Relaxed surfaces of BiSb3S6 (P21/m)

Miller indices refer to the conventional cell with roughly a = 11.0 Å, b = 3.8 Å, c = 10.9 Å, beta = 90.3°. A slab's termination, or an adsorbate's site, needn't be the most stable one. Unless it was free, the lattice is the bulk crystal's, which may come from another functional.

A (100) slab (2 Bi, 12 S and 6 Sb atoms), relaxed in r2SCAN+rVV10 with the first 6 atoms held:
20
Lattice="3.8332 0 0 0 10.96 0 0 0 24.5966" pbc="T T F"
S 2.875 0.815 10.947
Sb 2.875 5.182 11.295
S 0.958 3.528 11.897
S 2.875 9.103 12.78
Sb 0.958 10.854 13.39
S 0.958 6.386 13.706
S 2.875 7.736 6.994
Sb 0.958 6.152 7.741
S 0.958 10.634 7.882
S 2.875 4.26 8.984
Bi 2.875 9.383 9.178
Bi 0.958 2.061 9.623
S 0.958 7.059 9.999
S 2.875 1.622 14.583
Sb 2.875 7.647 14.835
Sb 0.958 3.979 15.591
S 0.958 9.822 15.652
S 2.875 5.163 16.734
Sb 2.875 0.67 16.824
S 0.958 2.32 17.562

A (20-1) slab (6 Bi, 36 S and 18 Sb atoms), relaxed in r2SCAN+rVV10:
60
Lattice="3.8332 0 0 0 24.6763 0 0 0 28.9194" pbc="T T F"
S 0.958 17.958 6.964
Sb 2.875 5.812 7.873
Sb 2.875 1.31 8.041
S 0.958 7.436 7.976
S 0.958 3.403 8.196
S 2.875 13.575 8.195
S 0.958 24.185 8.26
Sb 0.958 19.757 8.494
Bi 2.875 16.402 8.59
S 0.958 10.657 8.736
Bi 0.958 13.056 9.945
S 2.875 18.871 9.95
Sb 2.875 9.499 10.07
S 2.875 5.498 10.346
S 2.875 22.188 10.332
S 0.958 16.009 10.4
S 2.875 1.56 10.478
Sb 0.958 3.618 10.65
Sb 0.958 23.769 10.8
S 2.875 11.378 11.678
S 0.958 8.41 12.074
Sb 2.875 16.274 13.108
Sb 2.875 20.708 13.052
S 0.958 18.354 13.327
S 2.875 3.862 13.383
S 0.958 14.426 13.355
S 0.958 22.339 13.437
Sb 0.958 10.345 13.602
Bi 2.875 6.824 13.787
S 0.958 0.923 13.905
S 2.875 9.203 15.015
Bi 0.958 3.303 15.132
Sb 2.875 24.458 15.317
S 0.958 6.265 15.537
S 2.875 12.464 15.482
S 2.875 16.449 15.592
S 2.875 20.377 15.565
Sb 0.958 18.529 15.811
Sb 0.958 14.095 15.867
S 2.875 1.716 16.845
S 0.958 23.425 17.241
Sb 2.875 11.034 18.119
Sb 2.875 6.509 18.269
S 0.958 8.567 18.441
S 2.875 18.794 18.52
S 0.958 4.629 18.573
S 0.958 12.615 18.587
Sb 0.958 0.628 18.849
S 0.958 15.932 18.97
Bi 2.875 21.747 18.974
S 2.875 24.146 20.184
Bi 0.958 18.401 20.33
Sb 2.875 15.046 20.425
S 2.875 6.724 20.724
S 2.875 10.618 20.659
S 0.958 21.228 20.724
S 2.875 2.69 20.943
Sb 0.958 8.817 20.879
Sb 0.958 4.315 21.047
S 2.875 16.845 21.956

A (301) slab (6 Bi, 36 S and 18 Sb atoms), relaxed in r2SCAN+rVV10 with the first 28 atoms held:
60
Lattice="3.8332 0 0 0 34.5263 0 0 0 27.14" pbc="T T F"
Sb 0.958 12.021 11.466
S 0.958 23.221 11.61
Sb 2.875 24.981 11.567
Sb 2.875 8.493 11.778
Sb 0.958 19.301 11.864
S 2.875 4.573 12.032
Sb 0.958 2.813 12.075
Sb 2.875 15.773 12.176
Bi 0.958 32.927 12.504
S 2.875 0.717 12.613
S 0.958 9.958 12.914
S 2.875 12.828 12.904
S 2.875 31.34 13.341
S 2.875 20.554 13.467
S 0.958 17.627 13.673
S 0.958 6.841 13.799
S 0.958 25.353 14.236
S 2.875 28.223 14.226
S 0.958 2.938 14.527
Bi 2.875 5.254 14.636
Sb 0.958 22.408 14.964
Sb 2.875 0.842 15.065
S 0.958 33.608 15.108
Sb 2.875 18.88 15.276
Sb 0.958 29.688 15.362
S 2.875 14.96 15.53
Sb 0.958 13.2 15.573
Sb 2.875 26.16 15.674
S 2.875 7.26 7.123
S 0.958 4.134 7.222
Sb 0.958 8.693 8.325
S 2.875 28.757 8.348
Sb 2.875 5.15 8.467
Sb 0.958 26.988 8.541
Bi 0.958 22.494 9.059
S 2.875 24.893 9.106
S 2.875 20.815 9.429
S 2.875 10.092 9.889
S 0.958 31.242 10.12
S 0.958 7.14 10.185
S 0.958 14.917 10.723
S 2.875 17.825 10.727
Bi 2.875 29.604 10.9
S 0.958 27.153 10.98
Bi 0.958 8.577 16.24
S 2.875 11.028 16.16
S 0.958 20.356 16.413
S 2.875 23.264 16.417
S 2.875 6.939 17.02
S 2.875 31.041 16.955
S 0.958 28.089 17.252
S 0.958 17.366 17.711
S 0.958 13.288 18.034
Bi 2.875 15.687 18.081
Sb 2.875 11.193 18.599
Sb 0.958 33.031 18.673
S 0.958 9.424 18.792
Sb 2.875 29.488 18.815
S 2.875 34.047 19.918
S 0.958 30.921 20.017

A (100) slab (4 Bi, 24 S and 12 Sb atoms), relaxed in r2SCAN+rVV10 with the first 22 atoms held:
40
Lattice="3.8332 0 0 0 10.96 0 0 0 35.6161" pbc="T T F"
S 0.958 3.528 11.897
S 2.875 9.103 12.78
Sb 0.958 10.854 13.39
S 0.958 6.386 13.706
S 2.875 1.593 14.508
Sb 2.875 7.61 14.811
Sb 0.958 3.828 15.336
S 0.958 9.845 15.639
S 2.875 5.052 16.441
Sb 2.875 0.584 16.757
S 0.958 2.334 17.367
S 2.875 7.91 18.249
Sb 0.958 6.255 18.852
S 0.958 10.623 19.2
S 2.875 4.441 20.03
Bi 2.875 9.386 20.499
Bi 0.958 2.211 20.667
S 0.958 7.156 21.136
S 2.875 0.974 21.966
Sb 2.875 5.342 22.315
S 0.958 3.687 22.917
S 2.875 9.263 23.8
S 2.875 7.707 6.902
Sb 0.958 6.136 7.643
S 0.958 10.641 7.792
S 2.875 4.235 8.91
Bi 2.875 9.409 9.083
Bi 0.958 2.073 9.62
S 0.958 7.031 9.914
S 2.875 0.74 10.852
Sb 2.875 5.22 11.175
Sb 0.958 0.095 24.503
S 0.958 6.516 24.844
S 2.875 1.788 25.664
Sb 2.875 7.842 25.886
Sb 0.958 4.195 26.681
S 0.958 9.987 26.732
S 2.875 5.348 27.845
Sb 2.875 0.851 27.921
S 0.958 2.486 28.649
